Relaxed structures from a DFT study of interstitial H near the interface of amorphous Al2O3 on amorphous InGaZn4O7

They can include metastable forms and reference structures, such as a clean host or a free molecule. Learned potentials proposed many of the starting structures, and made any amorphous part.

A periodic cell (Al104Ga22HIn22O310Zn88, net moment 1 μB), relaxed in HSE06:
547
Lattice="11 11 0 -11 11 0 0 0 25.5228" pbc="T T T"
Zn 3.568 4.389 0.037
Al -7.381 12.345 0.032
Al 3.619 12.345 0.033
Zn 3.569 15.39 0.035
Zn 0.559 1.344 0.184
O -2.436 7.762 0.165
Zn 0.558 12.342 0.186
O -5.485 14.879 0.163
O 5.517 14.883 0.162
O -2.438 18.761 0.166
Al -0.31 4.589 0.328
Al -0.308 15.587 0.328
Zn 2.241 6.974 0.357
Zn -0.48 7.909 0.42
Zn -5.91 8.634 0.363
Zn 5.09 8.634 0.363
Zn 2.239 17.978 0.364
Zn -0.482 18.906 0.418
Ga -4.356 11.498 0.496
Ga 6.644 11.499 0.495
O -3.996 9.729 0.563
O 7.003 9.73 0.564
In -3.423 5.827 0.66
In -3.423 16.827 0.66
O -7.798 8.843 0.766
O 3.201 8.841 0.766
O 2.999 5.614 1.42
O -4.987 7.202 1.413
O 6.013 7.203 1.414
Zn -2.379 13.294 1.414
Zn 8.621 13.294 1.412
O 3 16.613 1.419
O -7.042 12.858 1.689
O 3.96 12.859 1.69
O -0.563 1.556 1.825
O -0.563 12.556 1.826
O -3.225 3.98 2.057
O -0.127 4.481 2.111
O 0.871 7.604 2.09
In -3.25 8.453 2.102
In 7.75 8.454 2.102
O -4.13 12.361 2.1
O 6.871 12.361 2.1
O -3.226 14.98 2.057
O -0.126 15.48 2.111
O 0.874 18.602 2.089
In -5.278 14.196 2.26
In 5.723 14.197 2.26
Zn 4.465 6.524 2.375
Zn 4.466 17.523 2.374
O -2.343 6.587 2.544
O -2.341 17.588 2.544
Zn 1.367 5.704 2.568
Zn -8.63 8.905 2.608
Zn 2.37 8.903 2.607
Zn 1.368 16.701 2.569
Zn -0.275 10.898 2.798
Zn 10.724 10.899 2.797
O -1.461 9.361 2.94
O -1.461 20.361 2.94
O -9.316 10.687 3.038
O 1.685 10.686 3.04
Ga -7.941 11.963 3.048
Ga 3.06 11.962 3.049
Zn 0.338 2.798 3.152
Zn 0.339 13.797 3.153
O 4.875 4.876 3.304
O 4.876 15.876 3.304
Zn -0.506 7.699 3.535
Zn -0.506 18.698 3.533
In -2.059 4.826 3.634
O -7.201 7.915 3.616
O 3.798 7.915 3.617
O -4.041 9.58 3.627
O 6.959 9.581 3.627
In -2.058 15.826 3.633
O 2.183 2.452 3.792
O -6.595 11.017 3.843
O 4.406 11.017 3.844
O 2.184 13.451 3.793
Zn -4.689 11.644 3.852
Zn 6.312 11.645 3.852
O 1.963 5.465 4.442
Zn -5.708 8.94 4.437
Zn 5.292 8.941 4.439
O -5.451 13.544 4.358
O 5.55 13.544 4.359
O 1.964 16.463 4.442
In 3.443 3.861 4.632
Ga -2.36 10.005 4.585
Ga 8.64 10.005 4.586
In 3.444 14.86 4.633
O -0.786 3.401 4.683
O -0.786 14.4 4.682
Zn -5.24 5.715 4.833
O -0.726 11.156 4.784
O 10.273 11.157 4.783
Zn -5.241 16.715 4.832
O 0.924 8.378 4.862
O 0.924 19.377 4.861
O -1.035 6.305 5.017
O -1.034 17.303 5.016
Zn 2.612 7.317 5.077
Zn 2.611 18.316 5.074
Zn -9.99 10.321 5.208
Zn 1.014 10.322 5.205
O -3.416 5.017 5.279
O -3.416 16.017 5.278
O -3.328 11.418 5.352
O 7.672 11.418 5.354
O -4.653 7.366 5.558
O 6.346 7.366 5.559
In 0.39 4.834 5.734
Zn -6.74 11.469 5.728
Zn 4.262 11.47 5.729
In 0.391 15.832 5.734
O -2.075 8.623 5.768
O -2.075 19.621 5.766
Ga -2.877 6.861 5.904
Zn -1.581 12.536 5.938
Zn 9.418 12.537 5.938
Ga -2.878 17.86 5.903
O -6.358 15.64 6.084
O 4.643 15.639 6.085
O -5.91 9.74 6.196
O 5.09 9.74 6.198
O -8.592 11.227 6.208
O 2.41 11.226 6.209
In -4.552 14.219 6.181
In 6.449 14.219 6.183
In -0.26 7.936 6.592
In -0.26 18.933 6.59
O 1.805 3.589 6.677
O 1.806 14.586 6.676
O 3.245 7.731 6.85
O 3.244 18.731 6.847
Zn -4.367 10.805 6.911
Zn 6.633 10.804 6.913
Zn 1.52 1.666 7.036
O -5.626 12.458 7.021
O 5.375 12.458 7.023
Zn 1.519 12.663 7.037
O -2.812 13.455 7.143
O 8.188 13.455 7.145
Zn -5.678 8.132 7.231
Zn 5.324 8.131 7.232
O 0.561 6.163 7.419
O 0.561 17.161 7.417
O 0.737 9.471 7.482
Zn -8.236 9.588 7.452
Zn 2.768 9.589 7.455
O 0.732 20.474 7.476
O -0.299 1.474 7.6
O -0.299 12.47 7.601
O -2.264 6.912 7.725
O -2.264 17.91 7.724
Zn 4.687 5.119 7.972
Zn 4.688 16.118 7.973
Zn 2.326 6.792 8.24
O -4.743 15.044 8.188
O 6.26 15.047 8.19
Zn 2.328 17.787 8.236
Ga 1.973 3.839 8.531
O -5.396 6.76 8.538
O 5.604 6.759 8.54
O -4.231 9.655 8.453
O 6.771 9.652 8.454
Ga 1.973 14.837 8.531
Zn -1.296 2.863 8.552
Zn -6.762 12.185 8.579
Zn 4.241 12.185 8.582
Zn -1.296 13.861 8.551
Zn 0.039 21.832 8.647
Zn 0.042 10.83 8.652
Zn -3.686 5.634 8.834
Zn -4.004 13.369 8.803
Zn 6.997 13.372 8.806
Zn -3.687 16.63 8.835
O -7.163 10.303 8.922
O 3.841 10.303 8.927
O -8.439 13.125 8.898
O 2.562 13.123 8.899
Zn -0.746 5.725 8.961
Zn -0.748 16.722 8.959
O 3.12 5.126 9.117
In -2.668 8.519 9.136
In 8.334 8.514 9.136
O 3.119 16.124 9.116
O -2.207 4.474 9.348
O -2.209 15.471 9.346
O 0.401 4.016 9.428
O 0.399 15.014 9.425
O -1.49 10.127 9.704
O 9.507 10.128 9.701
O 2.366 7.741 9.862
O -5.314 12.408 9.935
O 5.689 12.409 9.937
O 2.361 18.742 9.854
Zn -5.292 10.246 10.097
Zn 5.71 10.245 10.097
O -2.438 13.044 10.079
O 8.564 13.048 10.084
O -0.537 7.125 10.277
O -9.825 10.969 10.254
O 1.18 10.964 10.257
O -0.542 18.125 10.274
O -3.455 7.099 10.414
Zn -5.465 7.28 10.401
Zn 5.537 7.279 10.403
O -3.454 18.096 10.415
In -8.148 9.615 10.689
In 2.857 9.614 10.696
Ga -2.428 11.376 10.829
Ga 8.569 11.375 10.826
In -8.854 12.693 10.98
In 2.151 12.69 10.982
Ga -2.572 3.685 11.113
Ga 1.101 7.266 11.072
Ga -2.574 14.678 11.112
Ga 1.099 18.262 11.065
Zn 3.478 5.107 11.235
O -6.234 8.847 11.241
O 4.771 8.846 11.246
Zn 3.475 16.104 11.238
Zn 0.41 4.406 11.394
Zn -0.207 9.975 11.406
O -3.818 10.393 11.378
O 7.18 10.396 11.381
Ga -5.594 13.473 11.396
Ga 5.409 13.473 11.401
O -4.392 14.894 11.362
O 6.611 14.894 11.366
Zn 0.409 15.4 11.391
Zn -0.211 20.972 11.398
O -7.295 14.183 11.498
O 3.708 14.181 11.5
Zn -2.01 6.963 11.73
Zn -2.009 17.959 11.733
O -7.519 11.317 11.82
O 3.485 11.316 11.827
O -1.399 15.931 11.85
O -1.398 4.938 11.852
O -6.05 6.146 11.947
O 4.953 6.145 11.95
O 1.205 19.814 12.039
O 1.716 5.773 12.059
O 1.207 8.815 12.051
O 1.712 16.77 12.052
O 0.732 2.66 12.158
O -1.198 11.433 12.173
O 9.798 11.429 12.172
O 0.737 13.656 12.157
O -1.585 8.654 12.659
O -1.586 19.655 12.656
Zn -4.528 5.301 12.786
Zn -4.524 16.298 12.787
O -2.532 2.643 12.9
O -2.54 13.629 12.889
Zn -6.266 7.855 12.981
Zn 4.743 7.854 12.985
Zn -3.247 9.586 13.032
Zn 7.757 9.589 13.034
Ga -0.808 1.976 13.123
O -5.374 12.636 13.136
O 5.635 12.634 13.139
Ga -0.805 12.98 13.13
Al -6.887 11.538 13.42
Al 4.123 11.538 13.425
O -3 6.242 13.621
O -2.995 17.239 13.621
Zn 0.032 8.584 13.701
Zn 0.037 19.588 13.692
Zn -1.331 5.296 13.805
Zn -1.328 16.283 13.804
O 3.02 7.54 13.89
O 3.01 18.539 13.886
Al 2.021 6.078 14.038
Al 2.006 17.078 14.04
O -4.657 8.335 14.105
O 6.35 8.326 14.117
Ga -3.882 13.416 14.117
Ga 7.118 13.427 14.121
Zn 1.573 13.689 14.149
Zn -6.687 14.252 14.085
Zn 4.31 14.261 14.095
Zn 1.565 2.706 14.152
O 2.739 4.439 14.241
O 0.24 6.677 14.249
O 2.725 15.436 14.239
O 0.224 17.676 14.229
O -6.768 9.994 14.34
O 4.234 9.991 14.346
O -7.819 12.667 14.284
O 3.195 12.666 14.296
O -4.81 15.064 14.346
O 6.183 15.07 14.346
O 0.187 1.268 14.436
O -0.443 3.757 14.4
O 0.202 12.244 14.425
O -0.462 14.719 14.381
O -3.783 10.644 14.616
O 7.218 10.638 14.622
O 1.255 20.655 14.823
Al -8.138 8.93 14.945
O 1.247 9.632 14.852
Al -3.439 7.32 14.979
Al 2.864 8.926 14.955
Al -3.421 18.317 14.982
Al -5.207 9.768 15.256
Al 5.796 9.763 15.261
Al -10.625 11.012 15.56
Al 0.373 11.004 15.569
O -3.199 12.889 15.772
O 7.797 12.892 15.776
O -1.976 7.832 15.856
O -1.949 18.83 15.858
O 4.36 5.691 16.022
O 1.845 6.016 16.003
O -1.281 10.424 15.967
O 9.719 10.434 15.963
Al -2.869 11.182 15.988
Al 8.129 11.185 15.992
O 4.332 16.691 16.016
O 1.805 17.011 15.995
Al -0.228 3.786 16.116
Al 0.212 6.711 16.069
Al -0.249 14.766 16.099
Al -5.099 15.77 16.062
Al 5.887 15.781 16.063
Al 0.168 17.718 16.055
Al 2.975 4.436 16.154
O -4.213 6.384 16.227
O -6.411 14.241 16.165
O 4.592 14.25 16.172
Al 2.948 15.447 16.152
O -4.157 17.364 16.246
O 1.502 3.265 16.268
O 1.487 14.262 16.263
O -0.936 16.408 16.528
O -0.881 5.43 16.601
O -7.807 8.421 16.588
O 3.183 8.416 16.599
O -5.67 11.165 16.561
O 5.334 11.165 16.564
O -4.638 8.905 16.702
O 6.352 8.894 16.707
O -3.598 4.17 16.976
Al -1.272 8.963 16.972
O -3.615 15.147 16.988
O 0.355 19.232 17.021
Al -1.257 19.978 16.971
O 0.331 8.194 17.073
O -10.086 11.547 17.063
O 0.911 11.547 17.07
Al -6.16 12.781 17.119
Al 4.842 12.785 17.118
O -1.15 2.893 17.248
O -1.148 13.871 17.247
Al 3.503 6.493 17.407
Al 3.505 17.494 17.412
Al 1.623 2.006 17.536
Al -2.437 5.365 17.55
Al 1.618 13.009 17.537
Al -3.039 13.534 17.53
Al 7.966 13.55 17.523
Al -2.478 16.385 17.522
O -3.263 11.014 17.731
O 7.74 10.996 17.732
Al -4.583 7.455 17.789
Al 6.412 7.461 17.806
Al 1.921 8.653 17.837
Al 1.931 19.663 17.819
O 3.073 4.728 17.939
O -7.713 12.533 17.949
O 3.286 12.538 17.946
O 3.057 15.735 17.937
Al -4.918 10.244 17.978
Al 6.081 10.245 17.981
O -4.835 13.332 18.214
O 6.174 13.344 18.208
O -5.982 6.563 18.439
O 5.012 6.568 18.443
O -3.22 6.596 18.561
O 2.411 7.194 18.628
H -0.247 17.454 18.639
O -3.236 17.597 18.58
O 2.413 18.207 18.625
O -1.517 9.434 18.67
O -1.502 20.432 18.672
O -8.79 10.036 18.843
O 2.216 10.036 18.843
O 1.093 2.944 18.929
O 1.092 13.949 18.93
Al -0.801 3.075 19.104
O -1.832 4.576 19.105
O -5.011 8.819 19.078
O 5.984 8.825 19.085
O -2.213 12.902 19.092
O 8.793 12.897 19.079
Al -0.807 14.079 19.098
O -1.84 15.581 19.083
Al -2.06 11.141 19.239
Al 8.943 11.137 19.239
Al 3.327 11.341 19.25
O -5.915 11.125 19.326
O 5.088 11.136 19.324
Al -7.674 11.336 19.253
Al 2.509 4.187 19.491
Al 2.511 15.186 19.491
Al -5.266 14.097 19.722
Al 5.742 14.101 19.721
O -4.549 4.695 20.055
O 1.136 5.293 20.075
Al -5.809 5.934 20.079
Al 5.187 5.933 20.08
Al -0.997 8.51 20.065
O -7.06 14.108 20.109
O 3.946 14.111 20.105
O -4.556 15.691 20.057
O 1.141 16.297 20.081
Al -2.828 16.622 20.15
Al -0.993 19.494 20.064
Al -2.823 5.63 20.151
O 0.729 8.413 20.15
O 0.733 19.411 20.172
Al 2.027 6.958 20.336
O -0.328 11.254 20.262
O 10.673 11.256 20.264
Al 2.038 17.968 20.338
Al -9.826 10.148 20.426
Al 1.179 10.147 20.422
O -1.676 7.005 20.463
O -1.692 18.002 20.478
O 3.569 5.577 20.639
Al -5.948 8.642 20.569
Al 5.044 8.641 20.573
O -3.244 10.811 20.557
O 7.758 10.811 20.556
O 3.571 16.58 20.636
O -8.555 11.419 20.791
O 2.445 11.423 20.787
O -0.47 3.027 20.942
Al -4.896 11.344 20.857
Al 6.106 11.345 20.859
O -0.473 14.031 20.939
O -7.675 8.33 20.977
O 3.316 8.331 20.977
O -5.099 13.066 21.146
O 5.905 13.069 21.144
O -5.14 7.155 21.19
O 5.854 7.155 21.193
Al 0.569 4.358 21.423
Al 0.571 15.355 21.425
O -1.48 9.191 21.645
O -1.479 20.188 21.644
Al -0.253 1.427 21.669
O -5.697 9.985 21.659
O 5.299 9.987 21.657
Al -0.256 12.429 21.664
Al -6.742 13.631 21.848
Al 4.261 13.632 21.844
O 2.187 3.762 22.042
O -2.626 5.55 22.021
O 2.19 14.76 22.039
O -2.63 16.54 22.025
O 1.837 6.639 22.137
O 1.843 17.639 22.139
Al -1.972 7.298 22.187
Al -2.592 10.491 22.224
Al 8.41 10.489 22.222
Al -1.977 18.292 22.198
O -10.056 10.085 22.363
O 0.947 10.079 22.357
Al 3.282 5.332 22.506
O -1.763 12.13 22.523
O 9.237 12.129 22.524
Al 3.285 16.333 22.505
Al -8.652 11.322 22.581
Al 2.348 11.323 22.576
Al -8.013 8.063 22.746
Al 2.981 8.065 22.744
O -7.042 12.148 22.77
O 3.959 12.149 22.766
O -6.286 15.078 22.82
O 4.716 15.078 22.817
O 1.068 1.622 22.93
O 1.067 12.621 22.925
O -0.216 4.816 22.959
O -3.365 7.932 23.007
O 7.631 7.927 23.013
O -4.16 11.323 22.993
O 6.84 11.324 22.988
O -0.213 15.813 22.96
Al -5.02 7.212 23.081
Al 5.974 7.212 23.084
O -6.782 6.82 23.16
O 4.212 6.822 23.162
Al -2.046 4.588 23.339
O -0.562 7.494 23.265
Al -2.044 15.581 23.341
O -0.561 18.491 23.268
Al -0.384 9.309 23.363
Al -5.93 10.564 23.38
Al 5.068 10.566 23.379
O -3.443 14.377 23.404
O 7.558 14.38 23.399
Al -0.386 20.307 23.362
O -7.741 9.844 23.477
O 3.257 9.847 23.477
Al -3.099 12.658 23.548
Al 7.901 12.66 23.544
Al 0.821 6.357 23.648
Al 0.825 17.357 23.649
Al 1.646 3.268 23.767
Al 1.647 14.267 23.766
O -2.035 9.947 23.888
O 8.963 9.945 23.888
Al -4.958 15.213 24.003
Al 6.044 15.216 24.001
O 2.277 5.09 24.084
O -5.245 8.865 24.081
O 5.752 8.867 24.081
O 2.279 16.087 24.081
O -4.458 5.875 24.211
O 1.94 7.869 24.211
O -4.465 16.875 24.216
O 1.944 18.866 24.213
Al -3.299 8.89 24.546
Al 7.698 8.89 24.548
O -7.99 13.735 24.762
O 3.012 13.734 24.76
Al -8.881 9.57 24.992
Al 2.12 9.571 24.993
O 0.39 3.167 25.09
O -1.922 4.746 25.119
O 0.299 9.537 25.072
O -5.952 11.41 25.076
O 5.048 11.412 25.075
O 0.392 14.165 25.089
O -1.921 15.745 25.12
O 0.299 20.533 25.072
O -2.981 12.47 25.27
O 8.016 12.473 25.266
O 0.346 6.156 25.415
O 0.348 17.154 25.415
O -8.827 11.319 25.489
O 2.174 11.319 25.494
